Relaxed point defects in ZnHfN2 (P3m1)

Each is one defect in a periodic cell, named by the atoms that it adds and removes. Nearby atoms may have rearranged, and its site needn't be the most stable one. Unless it was free, the lattice is the bulk crystal's, which may come from another functional.

One interstitial H atom (HHf9N18Zn9), relaxed in r2SCAN with the lattice free:
37
Lattice="4.8885 2.8224 -5.2863 0 5.6448 5.2863 4.8885 -2.8224 5.2863" pbc="T T T"
Hf 6.516 1.831 -2.914
Hf 3.25 1.852 -2.857
Hf 4.865 4.691 -2.914
N 4.9 2.804 -1.936
H 1.628 0.915 -0.026
Zn 4.9 2.804 -0.007
Zn 8.132 2.804 -0.007
Zn 3.242 5.628 0.015
Zn 6.516 5.603 -0.007
N 1.628 0.915 0.997
N 4.904 0.918 1.039
N 8.129 0.918 1.039
N 6.516 3.737 1.027
N 3.268 3.75 1.039
N 4.881 6.544 1.039
Hf 4.894 -0.971 2.43
Hf 3.279 1.868 2.372
Hf 6.516 1.862 2.363
Hf 1.628 4.686 2.43
Hf 4.893 4.675 2.363
Hf 8.14 4.675 2.363
N 3.244 -0.018 3.35
N 1.628 2.781 3.35
N 6.516 -0.023 3.4
N 4.886 2.796 3.367
N 8.147 2.796 3.367
N 3.26 5.618 3.4
N 6.516 5.62 3.367
Zn 6.516 0.31 5.275
Zn 4.902 2.805 5.301
Zn 3.548 5.451 5.275
Zn 9.485 5.451 5.275
Zn 6.516 5.601 5.301
N 4.876 0.928 6.325
N 3.263 3.721 6.325
N 6.516 3.737 6.362
N 4.884 2.795 8.686

One interstitial Ni atom (Hf18N36NiZn18), relaxed in r2SCAN with the lattice free:
73
Lattice="-4.8771 -8.4474 0 -4.8771 8.4474 0 0 -5.6316 -10.5898" pbc="T T T"
N -4.881 -10.323 -9.579
N -6.5 -7.519 -9.579
N -3.25 -7.512 -9.571
N -8.127 -4.696 -9.593
N -4.869 -4.694 -9.579
N -1.631 -4.694 -9.579
N -6.496 -1.876 -9.579
N -3.25 -1.881 -9.575
N -4.877 0.928 -9.579
Hf -4.884 -12.201 -8.244
Hf -6.499 -9.388 -8.223
Hf -3.25 -9.395 -8.236
Hf -8.127 -6.583 -8.244
Hf -4.88 -6.571 -8.236
Hf -1.619 -6.571 -8.236
Hf -6.493 -3.753 -8.244
Hf -3.25 -3.76 -8.223
Hf -4.878 -0.941 -8.223
N -4.875 -8.451 -7.246
N -6.482 -5.646 -7.234
N -3.25 -5.636 -7.246
N -8.127 -2.797 -7.234
N -4.874 -2.819 -7.247
N -1.625 -2.819 -7.247
N -6.502 -0.003 -7.245
N -3.25 -0.005 -7.247
N -4.895 2.801 -7.234
Ni -8.127 -4.696 -6.361
Zn -4.866 -8.445 -5.309
Zn -6.286 -5.759 -5.287
Zn -3.25 -5.646 -5.309
Zn -4.876 -2.82 -5.315
Zn -1.623 -2.82 -5.315
Zn -8.127 -2.57 -5.287
Zn -6.511 0.002 -5.309
Zn -3.25 -0.003 -5.315
Zn -5.091 2.688 -5.287
N -4.884 -10.309 -4.268
N -6.488 -7.529 -4.268
N -3.25 -7.512 -4.253
N -4.855 -4.699 -4.268
N -1.645 -4.699 -4.268
N -6.493 -1.861 -4.268
N -3.25 -1.881 -4.274
N -4.888 0.918 -4.268
N -8.127 -4.696 -4.234
Hf -4.868 -6.578 -2.884
Hf -6.516 -3.766 -2.949
Hf -3.25 -3.753 -2.924
Hf -8.127 -0.934 -2.884
Hf -4.871 -0.945 -2.924
Hf -1.629 -0.945 -2.924
Hf -6.509 1.869 -2.884
Hf -3.25 1.891 -2.949
Hf -4.861 4.681 -2.949
N -6.504 -5.634 -1.95
N -8.127 -2.822 -1.95
N -4.878 -2.821 -1.957
N -1.622 -2.821 -1.957
N -3.25 -0.001 -1.957
N -4.873 2.814 -1.95
N -4.878 -8.452 -1.931
N -3.25 -5.632 -1.931
N -6.498 -0.005 -1.931
Zn -3.25 -5.631 -0.002
Zn -4.877 -2.82 -0.022
Zn -1.623 -2.82 -0.022
Zn -6.498 -0.006 -0.002
Zn -3.25 -0.002 -0.022
Zn -0.002 -0.006 -0.002
Zn -4.865 2.818 -0.016
Zn -1.634 2.818 -0.016
Zn -3.25 5.616 -0.016

One interstitial Cu atom (CuHf18N36Zn18), relaxed in r2SCAN with the lattice free:
73
Lattice="-4.8787 -8.4501 0 -4.8787 8.4501 0 0 -5.6334 -10.6044" pbc="T T T"
N -4.881 -10.328 -9.595
N -6.502 -7.519 -9.595
N -3.251 -7.515 -9.574
N -8.13 -4.698 -9.6
N -4.872 -4.697 -9.595
N -1.63 -4.697 -9.595
N -6.5 -1.878 -9.595
N -3.251 -1.881 -9.593
N -4.879 0.931 -9.595
Hf -4.905 -12.193 -8.31
Hf -8.13 -6.608 -8.31
Hf -6.476 -3.743 -8.31
Hf -6.504 -9.393 -8.23
Hf -3.251 -9.384 -8.245
Hf -4.87 -6.58 -8.245
Hf -1.632 -6.58 -8.245
Hf -3.251 -3.759 -8.23
Hf -4.877 -0.942 -8.23
N -4.885 -2.825 -7.251
N -1.616 -2.825 -7.251
N -3.251 0.006 -7.251
N -4.875 -8.452 -7.244
N -6.51 -5.633 -7.243
N -3.251 -5.64 -7.244
N -8.13 -2.828 -7.243
N -6.506 -0.002 -7.244
N -4.871 2.817 -7.243
Cu -8.13 -4.698 -6.224
Zn -4.864 -8.446 -5.307
Zn -6.188 -5.819 -5.329
Zn -3.251 -5.652 -5.307
Zn -4.869 -2.815 -5.322
Zn -1.633 -2.815 -5.322
Zn -8.13 -2.456 -5.329
Zn -6.516 0.004 -5.307
Zn -3.251 -0.013 -5.322
Zn -5.193 2.631 -5.329
N -4.886 -10.31 -4.274
N -6.489 -7.533 -4.274
N -4.854 -4.701 -4.274
N -1.648 -4.701 -4.274
N -6.495 -1.86 -4.274
N -3.251 -1.881 -4.276
N -4.892 0.917 -4.274
N -3.251 -7.515 -4.242
N -8.13 -4.698 -4.227
Hf -6.519 -3.768 -2.964
Hf -3.251 1.892 -2.964
Hf -4.862 4.682 -2.964
Hf -4.868 -6.581 -2.875
Hf -3.251 -3.752 -2.925
Hf -8.13 -0.932 -2.875
Hf -4.871 -0.946 -2.925
Hf -1.631 -0.946 -2.925
Hf -6.512 1.869 -2.875
N -6.508 -5.634 -1.955
N -8.13 -2.826 -1.955
N -4.881 -2.822 -1.96
N -1.621 -2.822 -1.96
N -3.251 0.001 -1.96
N -4.872 2.816 -1.955
N -4.881 -8.456 -1.928
N -3.251 -5.632 -1.928
N -6.499 -0.006 -1.928
Zn -3.251 -5.622 -0.003
Zn -4.884 -2.824 -0.024
Zn -6.491 -0.011 -0.003
Zn -3.251 0.005 -0.024
Zn -0.011 -0.011 -0.003
Zn -4.852 2.828 -0.025
Zn -1.65 2.828 -0.025
Zn -6.496 5.626 -0.024
Zn -3.251 5.601 -0.025

One interstitial Li atom (Hf18LiN36Zn18), relaxed in r2SCAN with the lattice free:
73
Lattice="-4.8733 -8.4409 0 -4.8733 8.4409 0 0 -5.6272 -10.5899" pbc="T T T"
Zn -3.247 -11.243 -10.58
Zn -4.869 -8.443 -10.587
Zn -6.483 -5.638 -10.58
Zn -3.247 -5.634 -10.587
Zn -0.011 -5.638 -10.58
Zn -6.499 -0.002 -10.587
N -4.871 -10.315 -9.562
N -6.491 -7.508 -9.562
N -8.121 -4.693 -9.584
N -4.868 -4.696 -9.562
N -1.627 -4.696 -9.562
N -6.497 -1.874 -9.562
N -3.247 -1.879 -9.571
N -4.877 0.932 -9.562
N -3.247 -7.506 -9.536
Hf -4.9 -12.179 -8.29
Hf -8.121 -6.601 -8.29
Hf -6.468 -3.739 -8.29
Hf -6.495 -9.382 -8.203
Hf -3.247 -9.381 -8.196
Hf -4.871 -6.569 -8.196
Hf -1.624 -6.569 -8.196
Hf -3.247 -3.756 -8.203
Hf -4.873 -0.941 -8.203
N -4.875 -8.446 -7.207
N -6.547 -5.601 -7.193
N -3.247 -5.627 -7.207
N -8.121 -2.876 -7.193
N -4.876 -2.82 -7.228
N -1.618 -2.82 -7.228
N -6.493 -0.005 -7.207
N -3.247 0.002 -7.228
N -4.821 2.84 -7.193
Li -8.121 -4.693 -6.315
Zn -4.863 -8.439 -5.278
Zn -6.272 -5.76 -5.28
Zn -3.247 -5.641 -5.278
Zn -4.862 -2.812 -5.302
Zn -1.632 -2.812 -5.302
Zn -8.121 -2.558 -5.28
Zn -6.505 0.002 -5.278
Zn -3.247 -0.014 -5.302
Zn -5.096 2.681 -5.28
N -8.121 -4.693 -4.293
N -3.247 -1.879 -4.254
N -4.881 -10.302 -4.25
N -6.485 -7.523 -4.25
N -3.247 -7.506 -4.222
N -4.852 -4.694 -4.25
N -1.643 -4.694 -4.25
N -6.487 -1.861 -4.25
N -4.883 0.918 -4.25
Hf -4.864 -6.573 -2.865
Hf -6.506 -3.761 -2.948
Hf -3.247 -3.748 -2.904
Hf -8.121 -0.932 -2.865
Hf -4.866 -0.945 -2.904
Hf -1.629 -0.945 -2.904
Hf -6.504 1.868 -2.865
Hf -3.247 1.883 -2.948
Hf -4.862 4.68 -2.948
N -4.876 -8.447 -1.912
N -6.504 -5.626 -1.943
N -3.247 -5.625 -1.912
N -8.121 -2.826 -1.943
N -4.881 -2.822 -1.936
N -1.614 -2.822 -1.936
N -6.492 -0.006 -1.912
N -3.247 0.007 -1.936
N -4.864 2.815 -1.943
Zn -4.846 2.825 -0.012
Zn -1.649 2.825 -0.012
Zn -3.247 5.594 -0.012

One interstitial B atom (BHf18N36Zn18), relaxed in r2SCAN with the lattice free:
73
Lattice="4.8702 8.5199 -0.0031 9.7625 -0.0128 -0.0097 -4.8744 2.8462 -10.5714" pbc="T T T"
Zn -1.612 2.842 -10.564
Zn 4.892 2.834 -10.565
Zn 1.639 8.523 -10.552
N 0.022 3.792 -9.564
N 3.257 3.789 -9.565
N -1.608 6.627 -9.568
N 4.876 6.622 -9.575
N 3.258 9.458 -9.552
N 6.508 9.463 -9.586
N -3.243 3.789 -9.537
N 1.637 6.618 -9.545
N 0.002 9.464 -9.545
Hf 6.509 7.555 -8.256
Hf -1.618 4.719 -8.215
Hf 1.635 4.715 -8.204
Hf 4.882 4.71 -8.221
Hf 3.26 7.549 -8.207
Hf -0.002 7.556 -8.209
Hf 1.63 10.394 -8.206
Hf 4.893 10.388 -8.238
Hf 8.127 10.386 -8.235
N -1.583 2.826 -7.28
N 4.87 2.822 -7.273
N 6.517 5.686 -7.28
N 8.132 8.502 -7.254
N 1.643 2.828 -7.24
N 0.003 5.673 -7.235
N 3.271 5.668 -7.227
N 1.633 8.515 -7.233
N 4.896 8.506 -7.25
Zn 4.692 2.546 -5.365
Zn -1.365 2.593 -5.363
Zn 6.475 6.095 -5.405
Zn 1.654 2.842 -5.297
Zn 3.3 5.641 -5.282
Zn 9.747 5.66 -5.307
Zn 1.627 8.422 -5.302
Zn 4.897 8.534 -5.305
Zn 8.095 8.499 -5.309
B 6.573 3.321 -4.844
N 0.03 3.773 -4.274
N 3.276 3.763 -4.252
N 6.381 4.481 -4.263
N 1.619 6.585 -4.268
N 8.139 6.672 -4.267
N 9.697 9.336 -4.268
N 3.288 9.354 -4.252
N 4.844 6.721 -4.244
N 6.499 9.481 -4.246
Hf 6.512 1.768 -2.97
Hf 0.005 1.87 -2.883
Hf 3.238 1.869 -2.899
Hf 1.6 4.723 -2.943
Hf 8.13 4.716 -2.929
Hf 9.722 7.546 -2.935
Hf 3.268 7.555 -2.941
Hf 6.489 7.553 -2.863
Hf 4.827 4.725 -2.819
N 4.919 2.811 -1.975
N 8.096 2.817 -1.991
N 9.745 5.65 -1.966
N 11.376 8.5 -1.967
N 1.624 2.828 -1.934
N 3.207 5.682 -1.932
N 6.507 5.682 -1.896
N 4.87 8.518 -1.912
N 8.126 8.512 -1.922
Zn 6.518 0.007 -0.028
Zn 1.629 2.841 -0.003
Zn 4.907 2.824 -0.027
Zn 8.122 2.835 -0.041
Zn 3.255 5.682 -0.005
Zn 9.742 5.667 -0.032

One interstitial F atom (FHf18N36Zn18), relaxed in r2SCAN with the lattice free:
73
Lattice="-4.8818 -8.4554 0.0002 -4.8817 8.4553 0 0.0002 -5.6368 -10.6016" pbc="T T T"
Zn -4.875 -14.044 -10.577
Zn -6.462 -11.295 -10.577
Zn -3.288 -11.295 -10.577
N -6.499 -7.512 -9.597
N -3.251 -7.512 -9.597
N -4.875 -4.7 -9.597
N -6.488 -1.869 -9.608
N -3.261 -1.869 -9.608
N -4.875 0.926 -9.608
N -4.875 -10.347 -9.544
N -8.142 -4.688 -9.544
N -1.608 -4.688 -9.544
Hf -6.508 -9.387 -8.256
Hf -3.241 -9.386 -8.257
Hf -8.127 -6.583 -8.256
Hf -1.623 -6.582 -8.257
Hf -6.493 -3.754 -8.257
Hf -3.256 -3.754 -8.257
Hf -4.875 -6.574 -8.201
Hf -4.875 -0.937 -8.216
Hf -4.875 -12.211 -8.032
N -8.016 -2.751 -7.293
N -4.875 -2.816 -7.252
N -1.733 -2.751 -7.293
N -6.502 0.002 -7.252
N -3.248 0.002 -7.252
N -4.875 2.69 -7.293
N -4.875 -8.452 -7.249
N -6.501 -5.636 -7.248
N -3.249 -5.635 -7.248
F -4.874 4.7 -5.917
Zn -4.874 -8.456 -5.306
Zn -6.504 -5.633 -5.306
Zn -3.245 -5.633 -5.306
Zn -8.02 -2.753 -5.325
Zn -4.874 -2.828 -5.311
Zn -1.729 -2.753 -5.325
Zn -6.512 0.008 -5.311
Zn -3.237 0.008 -5.311
Zn -4.874 2.695 -5.325
N -6.5 -7.513 -4.263
N -3.248 -7.513 -4.263
N -4.874 -4.697 -4.263
N -6.488 -1.869 -4.266
N -3.261 -1.869 -4.266
N -4.874 0.926 -4.266
N -4.874 -10.256 -4.197
N -8.063 -4.733 -4.197
N -1.685 -4.733 -4.197
Hf -4.874 4.7 -2.992
Hf -4.874 -6.574 -2.915
Hf -6.508 -3.771 -2.9
Hf -3.24 -3.771 -2.899
Hf -8.146 -0.935 -2.9
Hf -4.874 -0.937 -2.914
Hf -1.602 -0.935 -2.9
Hf -6.511 1.895 -2.899
Hf -3.236 1.896 -2.899
N -8.139 -2.822 -1.955
N -1.609 -2.822 -1.955
N -4.874 2.833 -1.955
N -4.874 -8.435 -1.911
N -6.486 -5.643 -1.911
N -3.262 -5.643 -1.911
N -4.874 -2.812 -1.933
N -6.498 0 -1.933
N -3.25 0 -1.933
Zn -4.875 -2.801 -0.006
Zn -6.489 -0.006 -0.006
Zn -3.262 -0.006 -0.006
Zn -4.875 2.849 -0.027
Zn -6.477 5.625 -0.027
Zn -3.273 5.625 -0.027

One interstitial P atom (Hf18N36PZn18), relaxed in r2SCAN with the lattice free:
73
Lattice="-4.911 -8.4648 -0.1124 -4.8852 8.4498 0.1206 -4.8851 2.666 -10.5854" pbc="T T T"
Zn -9.777 -5.78 -10.653
Zn -11.329 -3.046 -10.639
Zn -9.712 -0.167 -10.618
Zn -11.391 2.648 -10.549
Zn -8.147 8.284 -10.474
N -9.761 -2.074 -9.589
N -11.402 0.745 -9.557
N -8.135 0.748 -9.571
N -9.798 3.566 -9.554
N -6.501 3.546 -9.55
N -13.024 3.581 -9.464
N -11.387 6.4 -9.494
N -8.146 6.401 -9.53
N -9.744 9.216 -9.443
Hf -11.362 -1.112 -8.384
Hf -8.169 4.448 -8.39
Hf -8.124 -1.12 -8.224
Hf -13.022 1.679 -8.194
Hf -9.776 1.68 -8.157
Hf -6.502 1.696 -8.203
Hf -11.404 4.502 -8.18
Hf -9.781 7.348 -8.186
Hf -9.736 -3.974 -8.118
N -8.04 -2.981 -7.259
N -6.626 5.352 -7.296
N -9.772 -0.231 -7.224
N -6.484 -0.197 -7.235
N -4.849 2.545 -7.199
N -11.388 2.614 -7.176
N -8.133 2.63 -7.234
N -9.672 5.462 -7.119
N -8.086 8.175 -7.049
Zn -8.014 6.371 -5.956
P -6.026 5.128 -5.634
Zn -6.539 -5.674 -5.357
Zn -5.412 -3.017 -5.413
Zn -8.354 -2.858 -5.332
Zn -9.771 -0.068 -5.282
Zn -6.552 -0.047 -5.291
Zn -3.26 0.298 -5.26
Zn -8.216 2.77 -5.306
Zn -4.787 2.769 -5.26
N -6.538 3.851 -4.448
N -8.154 -4.706 -4.275
N -6.551 -1.88 -4.239
N -11.403 0.945 -4.219
N -8.137 0.958 -4.231
N -4.9 0.962 -4.223
N -9.807 3.751 -4.211
N -9.674 -1.767 -4.066
N -8.219 6.68 -4.021
Hf -6.526 -3.748 -2.912
Hf -4.857 -0.921 -2.899
Hf -6.517 1.846 -2.887
Hf -9.762 1.887 -2.865
Hf -8.163 4.759 -2.903
Hf -8.154 -0.922 -2.837
Hf -3.246 1.915 -2.801
Hf -4.841 4.77 -2.804
Hf -6.482 7.524 -2.828
N -6.512 -5.646 -1.978
N -4.883 -2.836 -1.956
N -8.139 -2.841 -1.914
N -9.777 0.029 -1.875
N -3.243 0.013 -1.908
N -6.497 0.056 -1.891
N -8.122 2.846 -1.926
N -4.908 2.844 -1.912
N -6.521 5.611 -1.868
Zn -3.232 -0.097 -0.005
Zn -8.157 2.798 0.037
Zn -4.924 2.837 0.012
Zn -6.519 5.612 0.07

One interstitial C atom (CHf18N36Zn18, net moment 2 μB), relaxed in r2SCAN with the lattice free:
73
Lattice="4.8901 8.4813 0.0118 9.7802 0 0 -4.8901 2.8123 -10.5864" pbc="T T T"
Zn 1.632 2.811 -10.569
Zn 6.522 5.841 -10.569
Zn 4.924 8.445 -10.557
Zn 8.119 8.445 -10.557
Zn -0.03 5.628 -10.549
Zn 3.293 5.628 -10.549
Zn 1.632 8.435 -10.546
N -3.259 2.932 -10.19
N -0.015 3.746 -9.538
N 3.278 3.746 -9.538
C -3.259 4.043 -9.524
N -1.622 6.624 -9.492
N 1.632 6.57 -9.529
N 4.885 6.624 -9.492
N -0.067 9.334 -9.505
N 3.33 9.334 -9.505
N 6.522 9.421 -9.504
Hf 1.632 4.723 -8.208
Hf -0.005 7.56 -8.183
Hf 3.269 7.56 -8.183
Hf 1.632 10.358 -8.201
Hf -1.608 4.761 -8.089
Hf 4.872 4.761 -8.089
Hf 6.522 7.566 -8.139
Hf 4.893 10.368 -8.149
Hf 8.15 10.368 -8.149
N -1.639 2.826 -7.218
N 1.632 2.831 -7.202
N 4.902 2.826 -7.218
N 0.04 5.663 -7.19
N 3.223 5.663 -7.19
N 6.522 5.684 -7.159
N 1.632 8.5 -7.219
N 4.891 8.486 -7.17
N 8.153 8.486 -7.17
Zn 1.632 2.835 -5.268
Zn 4.904 2.828 -5.273
Zn 8.139 2.828 -5.273
Zn 3.256 5.647 -5.26
Zn 9.788 5.647 -5.26
Zn 11.412 8.52 -5.288
Zn 6.522 5.66 -5.23
Zn 4.896 8.489 -5.245
Zn 8.148 8.489 -5.245
N 1.632 6.598 -4.256
N -0.002 3.773 -4.236
N 3.265 3.773 -4.236
N 6.522 3.773 -4.222
N 4.891 6.589 -4.234
N 8.152 6.589 -4.234
N 3.249 9.439 -4.245
N 6.522 9.432 -4.219
N 9.795 9.439 -4.245
Hf -0.003 1.887 -2.896
Hf 3.266 1.887 -2.896
Hf 6.522 1.887 -2.881
Hf 1.632 4.705 -2.889
Hf 4.89 4.714 -2.878
Hf 8.153 4.714 -2.878
Hf 3.247 7.532 -2.932
Hf 6.522 7.544 -2.877
Hf 9.796 7.532 -2.932
N 4.85 8.476 -1.981
N 8.193 8.476 -1.981
N 1.632 2.833 -1.912
N 4.888 2.827 -1.906
N 8.156 2.827 -1.906
N 3.256 5.657 -1.914
N 6.522 5.665 -1.898
N 9.788 5.657 -1.914
N 11.412 8.477 -1.915
Zn 8.446 8.255 -0.089
Zn 14.377 8.255 -0.089
